Relaxed structures from a DFT study of these cases:
- the etch step (*Si)SiCl3 + Cl2(g) → *SiCl + SiCl4(g) (Cl2 breaking the last Si-Si back bond; once the site has reacted with 2 HCl) on Si(111), with one H on each top Si atom
- the etch step Cl2(g) → Cl (on a further Si) + Cl (on a further Si), with the surface's Si-Si and Si-Si parted (the first reaction of Cl2 near the Si-Si back bond of (*Si)SiCl3; once the site has reacted with 2 HCl) on Si(111), with one H on each top Si atom

They can include metastable forms and reference structures, such as a clean host or a free molecule. Learned potentials proposed many of the starting structures, and made any amorphous part.

A slab (ClH17Si54), relaxed in r2SCAN+rVV10 with the first 27 atoms held:
72
Lattice="11.531 0 0 -5.7655 9.9861 0 0 0 22.5" pbc="T T F"
H 1.922 1.11 6
H 5.765 1.11 6
H 9.609 1.11 6
H 0 4.438 6
H 3.844 4.438 6
H 7.687 4.438 6
H -1.922 7.767 6
H 1.922 7.767 6
H 5.766 7.767 6
Si 1.922 1.11 7.496
Si 5.765 1.11 7.496
Si 9.609 1.11 7.496
Si 0 4.438 7.496
Si 3.844 4.438 7.496
Si 7.687 4.438 7.496
Si -1.922 7.767 7.496
Si 1.922 7.767 7.496
Si 5.766 7.767 7.496
Si 0 0 8.28
Si 3.844 0 8.28
Si 7.687 0 8.28
Si -1.922 3.329 8.28
Si 1.922 3.329 8.28
Si 5.766 3.329 8.28
Si -3.844 6.657 8.28
Si 0 6.657 8.28
Si 3.844 6.657 8.28
Si 0.001 0 10.63
Si 7.688 0 10.63
Si -1.922 3.329 10.63
Si 1.921 3.328 10.629
Si 5.767 3.327 10.629
Si -3.841 6.658 10.629
Si -0.001 6.659 10.629
Si 3.844 6.659 10.629
Si -1.922 9.983 10.629
Si 0 2.218 11.418
Si 3.844 2.218 11.41
Si 7.689 2.218 11.419
Si -1.921 5.547 11.419
Si 1.923 5.548 11.41
Si 5.767 5.547 11.41
Si -3.844 8.876 11.419
Si 0.001 8.877 11.418
Si 3.845 8.877 11.419
Si 0.001 2.219 13.77
Si 3.844 2.208 13.763
Si 7.688 2.219 13.77
Si -1.921 5.547 13.771
Si 1.914 5.553 13.763
Si 5.776 5.552 13.762
Si -3.843 8.876 13.771
Si 0.001 8.876 13.77
Si 3.846 8.876 13.771
Si 1.921 1.109 14.536
Si 5.769 1.109 14.536
Si 9.611 1.109 14.533
Si 0 4.436 14.536
Si 3.846 4.437 14.49
Si 7.69 4.436 14.536
Si -1.92 7.766 14.532
Si 1.924 7.769 14.536
Si 5.766 7.767 14.537
H 1.926 1.106 16.031
H 5.766 1.107 16.031
H 9.611 1.109 16.028
H 0.001 4.441 16.03
H 7.689 4.44 16.031
H -1.919 7.766 16.027
H 1.921 7.765 16.03
H 5.77 7.764 16.031
Cl 3.848 4.437 16.579

A slab (Cl2H18Si54), relaxed in r2SCAN+rVV10 with the first 27 atoms held:
74
Lattice="11.531 0 0 -5.7655 9.9861 0 0 0 22.5" pbc="T T F"
H 1.922 1.11 6
H 5.765 1.11 6
H 9.609 1.11 6
H 0 4.438 6
H 3.844 4.438 6
H 7.687 4.438 6
H -1.922 7.767 6
H 1.922 7.767 6
H 5.766 7.767 6
Si 1.922 1.11 7.496
Si 5.765 1.11 7.496
Si 9.609 1.11 7.496
Si 0 4.438 7.496
Si 3.844 4.438 7.496
Si 7.687 4.438 7.496
Si -1.922 7.767 7.496
Si 1.922 7.767 7.496
Si 5.766 7.767 7.496
Si 0 0 8.28
Si 3.844 0 8.28
Si 7.687 0 8.28
Si -1.922 3.329 8.28
Si 1.922 3.329 8.28
Si 5.766 3.329 8.28
Si -3.844 6.657 8.28
Si 0 6.657 8.28
Si 3.844 6.657 8.28
Si 3.855 0.04 10.648
Si 11.516 0.001 10.626
Si 5.759 3.334 10.636
Si 9.602 3.315 10.626
Si 0.039 6.647 10.648
Si 3.843 6.649 10.636
Si -3.797 6.685 10.573
Si 1.913 9.981 10.63
Si 1.914 3.324 10.654
Si 5.826 5.583 11.307
Si -0.012 2.212 11.438
Si 7.674 2.212 11.418
Si -1.912 5.547 11.355
Si -3.839 8.886 11.355
Si -0.006 8.872 11.426
Si 3.831 8.868 11.418
Si 3.834 2.261 11.516
Si 1.953 5.518 11.515
Si 5.839 5.587 13.618
Si -1.995 5.542 13.674
Si -3.887 8.814 13.674
Si -0.044 2.194 13.796
Si 7.644 2.193 13.77
H 4.545 4.836 13.769
Si -0.035 8.856 13.779
Si 3.799 8.851 13.77
Si 3.771 2.157 13.918
Si 1.835 5.514 13.918
Si 1.837 0.976 14.533
Si 9.562 1.081 14.539
Si -0.156 4.431 14.532
Si 7.658 4.42 14.488
Si -1.974 7.736 14.49
Si 5.734 7.746 14.488
Si 5.744 1.076 14.588
Si 1.882 7.762 14.587
Si 3.27 4.105 15.196
H 1.791 0.76 16.004
H 9.559 1.08 16.034
H -0.367 4.5 16.003
H 7.701 4.495 15.976
H -2.014 7.713 15.985
H 5.819 7.747 15.976
H 5.814 1.046 16.08
H 1.89 7.838 16.079
Cl 4.71 4.933 16.464
Cl 2.057 3.406 16.768

A slab (Cl2H18Si54), relaxed in r2SCAN+rVV10 with the first 27 atoms held:
74
Lattice="11.531 0 0 -5.7655 9.9861 0 0 0 25" pbc="T T F"
H 1.922 1.11 6
H 5.765 1.11 6
H 9.609 1.11 6
H 0 4.438 6
H 3.844 4.438 6
H 7.687 4.438 6
H -1.922 7.767 6
H 1.922 7.767 6
H 5.766 7.767 6
Si 1.922 1.11 7.496
Si 5.765 1.11 7.496
Si 9.609 1.11 7.496
Si 0 4.438 7.496
Si 3.844 4.438 7.496
Si 7.687 4.438 7.496
Si -1.922 7.767 7.496
Si 1.922 7.767 7.496
Si 5.766 7.767 7.496
Si 0 0 8.28
Si 3.844 0 8.28
Si 7.687 0 8.28
Si -1.922 3.329 8.28
Si 1.922 3.329 8.28
Si 5.766 3.329 8.28
Si -3.844 6.657 8.28
Si 0 6.657 8.28
Si 3.844 6.657 8.28
Si 3.855 0.04 10.648
Si 11.516 0 10.626
Si 5.759 3.334 10.636
Si 9.602 3.315 10.626
Si 0.039 6.646 10.648
Si 3.843 6.649 10.636
Si -3.797 6.685 10.573
Si 1.913 9.981 10.63
Si 1.914 3.324 10.654
Si 5.827 5.583 11.306
Si -0.012 2.211 11.438
Si 7.674 2.212 11.417
Si -1.912 5.546 11.354
Si -3.838 8.886 11.355
Si -0.006 8.872 11.426
Si 3.831 8.867 11.417
Si 3.834 2.261 11.515
Si 1.953 5.517 11.515
Si 5.839 5.587 13.617
Si -1.995 5.541 13.673
Si -3.886 8.814 13.674
Si -0.044 2.193 13.795
Si 7.644 2.192 13.769
H 4.545 4.836 13.767
Si 3.799 8.85 13.769
Si -0.035 8.855 13.778
Si 3.771 2.157 13.918
Si 1.836 5.514 13.918
Si 1.837 0.976 14.533
Si 9.562 1.08 14.538
Si -0.155 4.43 14.532
Si 7.658 4.419 14.487
Si -1.974 7.735 14.49
Si 5.734 7.745 14.488
Si 5.744 1.076 14.587
Si 1.883 7.761 14.586
Si 3.272 4.106 15.197
H 1.791 0.761 16.004
H 9.559 1.079 16.033
H -0.366 4.499 16.002
H 7.702 4.494 15.975
H -2.013 7.711 15.984
H 5.821 7.746 15.976
H 5.814 1.044 16.079
H 1.891 7.837 16.079
Cl 4.713 4.933 16.463
Cl 2.058 3.408 16.768

A slab (Cl3H19Si54), relaxed in r2SCAN+rVV10 with the first 27 atoms held:
76
Lattice="11.531 0 0 -5.7655 9.9861 0 0 0 25" pbc="T T F"
H 1.922 1.11 6
H 5.765 1.11 6
H 9.609 1.11 6
H 0 4.438 6
H 3.844 4.438 6
H 7.687 4.438 6
H -1.922 7.767 6
H 1.922 7.767 6
H 5.766 7.767 6
Si 1.922 1.11 7.496
Si 5.765 1.11 7.496
Si 9.609 1.11 7.496
Si 0 4.438 7.496
Si 3.844 4.438 7.496
Si 7.687 4.438 7.496
Si -1.922 7.767 7.496
Si 1.922 7.767 7.496
Si 5.766 7.767 7.496
Si 0 0 8.28
Si 3.844 0 8.28
Si 7.687 0 8.28
Si -1.922 3.329 8.28
Si 1.922 3.329 8.28
Si 5.766 3.329 8.28
Si -3.844 6.657 8.28
Si 0 6.657 8.28
Si 3.844 6.657 8.28
Si 9.611 3.319 10.611
Si 3.844 6.643 10.633
Si -3.836 6.677 10.594
Si -0.002 6.671 10.599
Si 1.925 9.976 10.625
Si 5.761 9.977 10.626
Si 3.844 0.066 10.684
Si 1.929 3.328 10.656
Si 5.759 3.33 10.653
Si -1.922 5.552 11.325
Si -0.003 2.21 11.402
Si 7.692 2.211 11.393
Si 1.897 5.554 11.405
Si 5.798 5.559 11.39
Si -3.837 8.88 11.399
Si -0.006 8.878 11.398
Si 3.843 8.858 11.417
Si 3.845 2.296 11.619
Si -1.928 5.531 13.633
Si -0.017 2.176 13.743
Si 7.708 2.175 13.729
Si 1.802 5.512 13.748
Si 5.877 5.5 13.727
Si -3.875 8.774 13.735
Si 0.021 8.783 13.735
Si 3.84 8.811 13.768
Si 3.843 2.059 14.115
H 4.717 4.666 14.111
H 2.962 4.701 14.182
Si 9.609 1.049 14.513
Si -0.104 4.4 14.479
Si 7.779 4.394 14.476
Si -1.925 7.709 14.491
Si 1.927 7.697 14.542
Si 5.747 7.682 14.538
Si 1.814 0.956 14.563
Si 5.878 0.966 14.554
H 1.591 0.867 16.033
H 6.124 0.879 16.019
H 9.602 1.082 16.007
H -0.312 4.472 15.95
H 7.957 4.452 15.952
H -1.924 7.66 15.985
H 1.899 7.729 16.035
H 5.781 7.711 16.031
Si 3.826 3.056 16.319
Cl 5.394 4.225 16.937
Cl 2.164 4.072 16.959
Cl 3.894 1.408 17.562

A slab (Cl3H19Si54), relaxed in r2SCAN+rVV10 with the first 27 atoms held:
76
Lattice="11.531 0 0 -5.7655 9.9861 0 0 0 25" pbc="T T F"
H 1.922 1.11 6
H 5.765 1.11 6
H 9.609 1.11 6
H 0 4.438 6
H 3.844 4.438 6
H 7.687 4.438 6
H -1.922 7.767 6
H 1.922 7.767 6
H 5.766 7.767 6
Si 1.922 1.11 7.496
Si 5.765 1.11 7.496
Si 9.609 1.11 7.496
Si 0 4.438 7.496
Si 3.844 4.438 7.496
Si 7.687 4.438 7.496
Si -1.922 7.767 7.496
Si 1.922 7.767 7.496
Si 5.766 7.767 7.496
Si 0 0 8.28
Si 3.844 0 8.28
Si 7.687 0 8.28
Si -1.922 3.329 8.28
Si 1.922 3.329 8.28
Si 5.766 3.329 8.28
Si -3.844 6.657 8.28
Si 0 6.657 8.28
Si 3.844 6.657 8.28
Si 9.61 3.319 10.61
Si 3.845 6.643 10.633
Si -3.837 6.674 10.596
Si -0.003 6.674 10.596
Si 1.927 9.977 10.626
Si 5.761 9.975 10.625
Si 3.844 0.067 10.683
Si 1.93 3.328 10.655
Si 5.759 3.33 10.655
Si -1.919 5.551 11.324
Si -0.003 2.211 11.395
Si 7.692 2.21 11.4
Si 1.896 5.556 11.398
Si 5.797 5.556 11.398
Si -3.837 8.878 11.398
Si -0.005 8.879 11.398
Si 3.846 8.858 11.416
Si 3.844 2.296 11.62
Si -1.916 5.53 13.633
Si -0.017 2.175 13.733
Si 7.707 2.177 13.737
Si 1.81 5.508 13.736
Si 5.883 5.504 13.738
Si -3.869 8.777 13.735
Si 0.029 8.781 13.734
Si 3.845 8.81 13.769
Si 3.843 2.058 14.118
H 2.971 4.687 14.145
H 4.729 4.675 14.149
Si 9.612 1.05 14.511
Si -0.092 4.396 14.477
Si 7.79 4.4 14.477
Si -1.918 7.709 14.49
Si 1.935 7.69 14.541
Si 5.755 7.688 14.542
Si 1.812 0.96 14.558
Si 5.876 0.962 14.56
H 1.574 0.874 16.025
H 6.109 0.873 16.028
H 9.615 1.083 16.006
H -0.283 4.458 15.951
H 7.985 4.467 15.951
H -1.918 7.66 15.984
H 1.906 7.716 16.034
H 5.786 7.72 16.035
Si 3.846 3.051 16.323
Cl 5.477 4.123 16.952
Cl 2.246 4.169 16.953
Cl 3.834 1.4 17.564

A slab (ClH19Si53), relaxed in r2SCAN+rVV10 with the first 27 atoms held:
73
Lattice="11.531 0 0 -5.7655 9.9861 0 0 0 25" pbc="T T F"
H 1.922 1.11 6
H 5.766 1.11 6
H 9.609 1.11 6
H 0 4.438 6
H 3.844 4.438 6
H 7.687 4.438 6
H -1.922 7.767 6
H 1.922 7.767 6
H 5.766 7.767 6
Si 1.922 1.11 7.496
Si 5.766 1.11 7.496
Si 9.609 1.11 7.496
Si 0 4.438 7.496
Si 3.844 4.438 7.496
Si 7.687 4.438 7.496
Si -1.922 7.767 7.496
Si 1.922 7.767 7.496
Si 5.766 7.767 7.496
Si 0 0 8.28
Si 3.844 0 8.28
Si 7.687 0 8.28
Si -1.922 3.329 8.28
Si 1.922 3.329 8.28
Si 5.766 3.329 8.28
Si -3.844 6.658 8.28
Si 0 6.658 8.28
Si 3.844 6.658 8.28
Si 1.919 3.336 10.645
Si 5.762 3.327 10.647
Si 9.612 3.311 10.628
Si -3.811 6.659 10.602
Si -0.031 6.675 10.599
Si 3.847 6.651 10.623
Si 1.922 9.977 10.627
Si 5.766 9.974 10.626
Si 3.838 0.069 10.676
Si 1.883 5.576 11.349
Si 0.005 2.202 11.417
Si 7.687 2.206 11.417
Si -1.912 5.527 11.411
Si 5.805 5.56 11.36
Si -3.834 8.867 11.392
Si -0.014 8.884 11.396
Si 3.844 8.863 11.413
Si 3.835 2.306 11.589
Si 5.906 5.503 13.681
Si 1.839 5.567 13.668
Si -3.874 8.73 13.725
Si 0.004 8.804 13.733
Si 0.015 2.154 13.766
Si 7.701 2.168 13.767
Si -1.867 5.481 13.761
Si 3.843 8.823 13.763
Si 3.82 1.988 14.038
H 3.1 4.903 14.012
H 4.771 4.658 14.069
Si 9.62 1.054 14.528
Si 0.04 4.372 14.528
Si 7.761 4.385 14.525
Si -1.916 7.7 14.513
Si 1.913 7.727 14.513
Si 5.738 7.663 14.522
Si 1.835 0.899 14.562
Si 5.843 0.979 14.574
Cl 3.711 3.269 15.745
H 1.742 0.826 16.05
H 9.618 1.064 16.023
H 0.051 4.415 16.021
H 7.726 4.42 16.018
H -1.921 7.728 16.008
H 1.892 7.713 16.007
H 5.776 7.677 16.015
H 5.93 0.9 16.062

A slab (ClH19Si53), relaxed in r2SCAN+rVV10 with the first 27 atoms held:
73
Lattice="11.531 0 0 -5.7655 9.9861 0 0 0 25" pbc="T T F"
H 1.922 1.11 6
H 5.766 1.11 6
H 9.609 1.11 6
H 0 4.438 6
H 3.844 4.438 6
H 7.687 4.438 6
H -1.922 7.767 6
H 1.922 7.767 6
H 5.766 7.767 6
Si 1.922 1.11 7.496
Si 5.766 1.11 7.496
Si 9.609 1.11 7.496
Si 0 4.438 7.496
Si 3.844 4.438 7.496
Si 7.687 4.438 7.496
Si -1.922 7.767 7.496
Si 1.922 7.767 7.496
Si 5.766 7.767 7.496
Si 0 0 8.28
Si 3.844 0 8.28
Si 7.687 0 8.28
Si -1.922 3.329 8.28
Si 1.922 3.329 8.28
Si 5.766 3.329 8.28
Si -3.844 6.658 8.28
Si 0 6.658 8.28
Si 3.844 6.658 8.28
Si 1.924 3.331 10.646
Si 5.766 3.332 10.646
Si 9.609 3.311 10.628
Si -3.811 6.669 10.6
Si -0.031 6.666 10.6
Si 3.844 6.651 10.623
Si 1.922 9.975 10.626
Si 5.766 9.976 10.626
Si 3.845 0.069 10.677
Si 0.004 2.204 11.417
Si 7.685 2.204 11.416
Si -1.921 5.527 11.411
Si 1.884 5.567 11.355
Si 5.806 5.569 11.354
Si -3.831 8.877 11.395
Si -0.011 8.874 11.394
Si 3.845 8.863 11.412
Si 3.845 2.306 11.59
Si 1.807 5.534 13.675
Si 5.878 5.535 13.673
Si -3.86 8.769 13.73
Si 0.019 8.765 13.729
Si 0 2.162 13.766
Si 7.687 2.16 13.766
Si -1.925 5.481 13.761
Si 3.844 8.822 13.762
Si 3.846 1.985 14.043
H 3.001 4.768 14.046
H 4.677 4.777 14.038
Si 9.61 1.053 14.528
Si -0.02 4.379 14.526
Si 7.703 4.376 14.527
Si -1.921 7.699 14.513
Si 1.934 7.693 14.518
Si 5.757 7.695 14.518
Si 1.838 0.941 14.57
Si 5.851 0.936 14.569
Cl 3.852 3.262 15.757
H 9.61 1.063 16.023
H 0.004 4.418 16.02
H 7.682 4.416 16.02
H -1.92 7.728 16.008
H 1.904 7.694 16.012
H 5.786 7.694 16.012
H 1.747 0.864 16.058
H 5.945 0.86 16.057

A slab (Cl3H19Si54), relaxed in r2SCAN+rVV10 with the first 27 atoms held:
76
Lattice="11.531 0 0 -5.7655 9.9861 0 0 0 27.5" pbc="T T F"
H 1.922 1.11 6
H 5.765 1.11 6
H 9.609 1.11 6
H 0 4.438 6
H 3.844 4.438 6
H 7.687 4.438 6
H -1.922 7.767 6
H 1.922 7.767 6
H 5.766 7.767 6
Si 1.922 1.11 7.496
Si 5.765 1.11 7.496
Si 9.609 1.11 7.496
Si 0 4.438 7.496
Si 3.844 4.438 7.496
Si 7.687 4.438 7.496
Si -1.922 7.767 7.496
Si 1.922 7.767 7.496
Si 5.766 7.767 7.496
Si 0 0 8.28
Si 3.844 0 8.28
Si 7.687 0 8.28
Si -1.922 3.329 8.28
Si 1.922 3.329 8.28
Si 5.766 3.329 8.28
Si -3.844 6.657 8.28
Si 0 6.657 8.28
Si 3.844 6.657 8.28
Si 9.61 3.319 10.61
Si 3.845 6.643 10.633
Si -3.837 6.674 10.596
Si -0.003 6.674 10.596
Si 1.927 9.977 10.626
Si 5.761 9.975 10.625
Si 3.844 0.067 10.683
Si 1.93 3.328 10.655
Si 5.759 3.33 10.655
Si -1.919 5.551 11.324
Si -0.003 2.211 11.395
Si 7.692 2.21 11.4
Si 1.896 5.556 11.398
Si 5.797 5.556 11.398
Si -3.837 8.878 11.398
Si -0.005 8.879 11.398
Si 3.846 8.858 11.416
Si 3.844 2.296 11.62
Si -1.916 5.53 13.633
Si -0.017 2.175 13.733
Si 7.707 2.177 13.737
Si 1.81 5.508 13.736
Si 5.883 5.504 13.738
Si -3.869 8.777 13.735
Si 0.029 8.781 13.734
Si 3.845 8.81 13.769
Si 3.843 2.058 14.118
H 2.971 4.687 14.145
H 4.729 4.675 14.149
Si 9.612 1.05 14.511
Si -0.092 4.396 14.477
Si 7.79 4.4 14.477
Si -1.918 7.709 14.49
Si 1.935 7.69 14.541
Si 5.755 7.688 14.542
Si 1.811 0.96 14.558
Si 5.876 0.962 14.56
H 1.574 0.875 16.025
H 6.109 0.873 16.028
H 9.615 1.083 16.006
H -0.283 4.458 15.951
H 7.985 4.467 15.951
H -1.918 7.66 15.984
H 1.906 7.716 16.034
H 5.786 7.72 16.035
Si 3.846 3.051 16.323
Cl 5.477 4.123 16.952
Cl 2.246 4.169 16.953
Cl 3.834 1.4 17.564

A slab (Cl5H19Si54), relaxed in r2SCAN+rVV10 with the first 27 atoms held:
78
Lattice="11.531 0 0 -5.7655 9.9861 0 0 0 27.5" pbc="T T F"
H 1.922 1.11 6
H 5.765 1.11 6
H 9.609 1.11 6
H 0 4.438 6
H 3.844 4.438 6
H 7.687 4.438 6
H -1.922 7.767 6
H 1.922 7.767 6
H 5.766 7.767 6
Si 1.922 1.11 7.496
Si 5.765 1.11 7.496
Si 9.609 1.11 7.496
Si 0 4.438 7.496
Si 3.844 4.438 7.496
Si 7.687 4.438 7.496
Si -1.922 7.767 7.496
Si 1.922 7.767 7.496
Si 5.766 7.767 7.496
Si 0 0 8.28
Si 3.844 0 8.28
Si 7.687 0 8.28
Si -1.922 3.329 8.28
Si 1.922 3.329 8.28
Si 5.766 3.329 8.28
Si -3.844 6.657 8.28
Si 0 6.657 8.28
Si 3.844 6.657 8.28
Si 9.608 3.317 10.609
Si 3.844 6.643 10.633
Si -3.839 6.671 10.598
Si -0.005 6.676 10.596
Si 1.924 9.976 10.628
Si 5.762 9.977 10.623
Si 3.846 0.064 10.686
Si 1.928 3.33 10.654
Si 5.759 3.329 10.656
Si -1.919 5.549 11.32
Si -0.004 2.21 11.394
Si 7.691 2.209 11.402
Si 1.892 5.558 11.393
Si 5.793 5.555 11.404
Si -3.837 8.878 11.394
Si -0.005 8.878 11.412
Si 3.846 8.859 11.412
Si 3.844 2.296 11.617
Si -1.911 5.527 13.626
Si -0.019 2.175 13.731
Si 7.707 2.176 13.743
Si 1.813 5.507 13.73
Si 5.889 5.507 13.746
Si -3.867 8.776 13.728
Si 0.028 8.775 13.755
Si 3.848 8.812 13.761
Si 3.841 2.056 14.112
H 2.978 4.683 14.12
H 4.736 4.682 14.172
Si 9.612 1.048 14.512
Si -0.086 4.396 14.477
Si 7.799 4.4 14.478
Si -1.926 7.699 14.49
Si 1.946 7.688 14.54
Si 5.756 7.693 14.54
Si 1.809 0.958 14.553
Si 5.873 0.964 14.565
H 8.011 4.476 15.949
H 1.568 0.871 16.019
H 6.095 0.896 16.037
H 9.616 1.076 16.007
H -0.268 4.454 15.953
H -1.96 7.629 15.979
H 1.947 7.716 16.032
H 5.787 7.729 16.033
Si 3.867 3.063 16.311
Cl 2.309 4.248 16.934
Cl 5.539 4.058 16.955
Cl 3.773 1.423 17.577
Cl -0.218 8.736 18.102
Cl 0.272 6.816 18.346

A slab (Cl5H19Si54), relaxed in r2SCAN+rVV10 with the first 27 atoms held:
78
Lattice="11.531 0 0 -5.7655 9.9861 0 0 0 27.5" pbc="T T F"
H 1.922 1.11 6
H 5.765 1.11 6
H 9.609 1.11 6
H 0 4.438 6
H 3.844 4.438 6
H 7.687 4.438 6
H -1.922 7.767 6
H 1.922 7.767 6
H 5.766 7.767 6
Si 1.922 1.11 7.496
Si 5.765 1.11 7.496
Si 9.609 1.11 7.496
Si 0 4.438 7.496
Si 3.844 4.438 7.496
Si 7.687 4.438 7.496
Si -1.922 7.767 7.496
Si 1.922 7.767 7.496
Si 5.766 7.767 7.496
Si 0 0 8.28
Si 3.844 0 8.28
Si 7.687 0 8.28
Si -1.922 3.329 8.28
Si 1.922 3.329 8.28
Si 5.766 3.329 8.28
Si -3.844 6.657 8.28
Si 0 6.657 8.28
Si 3.844 6.657 8.28
Si 9.61 3.321 10.611
Si 3.845 6.641 10.634
Si -3.838 6.674 10.6
Si -0.003 6.67 10.597
Si 1.926 9.981 10.618
Si 5.765 9.977 10.627
Si 3.842 0.065 10.684
Si 1.929 3.328 10.655
Si 5.757 3.331 10.656
Si -1.921 5.552 11.332
Si -0.004 2.211 11.398
Si 7.691 2.213 11.395
Si 1.895 5.554 11.402
Si 5.797 5.557 11.406
Si -3.835 8.876 11.41
Si -0.002 8.88 11.383
Si 3.842 8.86 11.402
Si 3.843 2.294 11.62
Si -1.92 5.532 13.644
Si -0.02 2.176 13.737
Si 7.703 2.18 13.731
Si 1.807 5.505 13.743
Si 0.031 8.782 13.711
Si 3.826 8.821 13.748
Si 5.881 5.494 13.752
Si -3.863 8.77 13.754
Si 3.84 2.047 14.115
H 4.72 4.667 14.149
H 2.969 4.69 14.162
Si 5.877 0.957 14.549
Si 9.605 1.053 14.509
Si -0.095 4.396 14.485
Si 7.791 4.394 14.493
Si -1.898 7.712 14.494
Si 1.928 7.692 14.533
Si 5.732 7.692 14.508
Si 1.805 0.956 14.562
H 1.566 0.877 16.03
H 6.115 0.859 16.016
H 9.603 1.073 16.003
H 7.989 4.425 15.966
H -0.288 4.461 15.959
H -1.814 7.685 15.981
H 1.899 7.738 16.026
H 5.669 7.765 16.015
Si 3.842 3.016 16.326
Cl 2.226 4.106 16.96
Cl 5.461 4.101 16.95
Cl 7.262 7.11 17.369
Cl 3.84 1.351 17.546
Cl -2.804 6.434 18.593

A slab (Cl5H19Si54), relaxed in r2SCAN+rVV10 with the first 27 atoms held:
78
Lattice="11.531 0 0 -5.7655 9.9861 0 0 0 27.5" pbc="T T F"
H 1.922 1.11 6
H 5.765 1.11 6
H 9.609 1.11 6
H 0 4.438 6
H 3.844 4.438 6
H 7.687 4.438 6
H -1.922 7.767 6
H 1.922 7.767 6
H 5.766 7.767 6
Si 1.922 1.11 7.496
Si 5.765 1.11 7.496
Si 9.609 1.11 7.496
Si 0 4.438 7.496
Si 3.844 4.438 7.496
Si 7.687 4.438 7.496
Si -1.922 7.767 7.496
Si 1.922 7.767 7.496
Si 5.766 7.767 7.496
Si 0 0 8.28
Si 3.844 0 8.28
Si 7.687 0 8.28
Si -1.922 3.329 8.28
Si 1.922 3.329 8.28
Si 5.766 3.329 8.28
Si -3.844 6.657 8.28
Si 0 6.657 8.28
Si 3.844 6.657 8.28
Si 9.605 3.314 10.617
Si 3.849 6.645 10.629
Si -3.842 6.656 10.604
Si -0.015 6.685 10.585
Si 1.929 9.983 10.629
Si 5.765 9.977 10.623
Si 3.842 0.069 10.68
Si 1.926 3.331 10.652
Si 5.758 3.324 10.664
Si -1.911 5.546 11.332
Si -0.004 2.211 11.401
Si 7.687 2.21 11.434
Si 5.786 5.546 11.425
Si 1.884 5.571 11.352
Si -3.834 8.867 11.378
Si -0.006 8.888 11.39
Si 3.848 8.86 11.411
Si 3.839 2.297 11.624
Si -1.859 5.524 13.643
Si -0.013 2.172 13.742
Si 1.846 5.521 13.673
Si -3.846 8.77 13.705
Si 0.033 8.793 13.723
Si 7.702 2.179 13.791
Si 5.92 5.517 13.776
Si 3.859 8.818 13.76
H 3.046 4.712 13.974
Si 3.829 2.078 14.129
H 4.79 4.694 14.275
Si 1.815 0.942 14.537
Si 9.618 1.045 14.528
Si -0.015 4.396 14.481
Si 7.842 4.417 14.495
Si -1.901 7.707 14.482
Si 1.946 7.696 14.511
Si 5.775 7.71 14.542
Si 5.848 0.961 14.594
H 1.556 0.774 15.989
H 9.634 1.038 16.02
H -0.099 4.479 15.964
H 8.078 4.536 15.958
H -1.911 7.677 15.976
H 1.902 7.717 16.004
H 5.815 7.763 16.034
H 5.998 0.811 16.071
Si 3.919 3.195 16.292
Cl 2.771 4.821 16.796
Cl 5.791 3.703 16.965
Cl 3.38 1.726 17.654
Cl 0.231 2.392 18.073
Cl -1.65 3.042 18.267

A slab (Cl5H19Si54), relaxed in r2SCAN+rVV10 with the first 27 atoms held:
78
Lattice="11.531 0 0 -5.7655 9.9861 0 0 0 27.5" pbc="T T F"
H 1.922 1.11 6
H 5.765 1.11 6
H 9.609 1.11 6
H 0 4.438 6
H 3.844 4.438 6
H 7.687 4.438 6
H -1.922 7.767 6
H 1.922 7.767 6
H 5.766 7.767 6
Si 1.922 1.11 7.496
Si 5.765 1.11 7.496
Si 9.609 1.11 7.496
Si 0 4.438 7.496
Si 3.844 4.438 7.496
Si 7.687 4.438 7.496
Si -1.922 7.767 7.496
Si 1.922 7.767 7.496
Si 5.766 7.767 7.496
Si 0 0 8.28
Si 3.844 0 8.28
Si 7.687 0 8.28
Si -1.922 3.329 8.28
Si 1.922 3.329 8.28
Si 5.766 3.329 8.28
Si -3.844 6.657 8.28
Si 0 6.657 8.28
Si 3.844 6.657 8.28
Si 9.61 3.317 10.609
Si 3.844 6.643 10.633
Si -3.836 6.678 10.596
Si -0.002 6.67 10.598
Si 1.925 9.977 10.623
Si 5.764 9.975 10.627
Si 3.842 0.064 10.686
Si 1.929 3.329 10.656
Si 5.76 3.331 10.654
Si -1.922 5.549 11.32
Si -0.003 2.209 11.401
Si 7.692 2.21 11.396
Si 1.897 5.554 11.405
Si 5.799 5.559 11.392
Si -3.837 8.879 11.413
Si -0.005 8.878 11.395
Si 3.843 8.859 11.412
Si 3.845 2.296 11.617
Si -1.927 5.527 13.626
Si -0.019 2.176 13.74
Si 7.707 2.176 13.733
Si 1.801 5.512 13.747
Si 5.878 5.503 13.728
Si 0.023 8.781 13.729
Si -3.872 8.771 13.756
Si 3.839 8.813 13.761
Si 3.844 2.056 14.112
H 4.718 4.667 14.112
H 2.96 4.698 14.179
Si 9.609 1.048 14.512
Si -0.105 4.4 14.477
Si 7.78 4.396 14.477
Si -1.915 7.699 14.49
Si 1.929 7.698 14.539
Si 5.738 7.683 14.541
Si 1.813 0.961 14.564
Si 5.877 0.962 14.555
H -0.314 4.472 15.948
H 1.589 0.899 16.035
H 6.116 0.873 16.022
H 9.607 1.077 16.007
H 7.964 4.457 15.953
H -1.88 7.627 15.98
H 1.9 7.733 16.032
H 5.738 7.71 16.032
Si 3.821 3.064 16.311
Cl 5.396 4.228 16.928
Cl 2.164 4.079 16.962
Cl 3.901 1.423 17.578
Cl -3.619 8.738 18.087
Cl 7.429 6.817 18.332
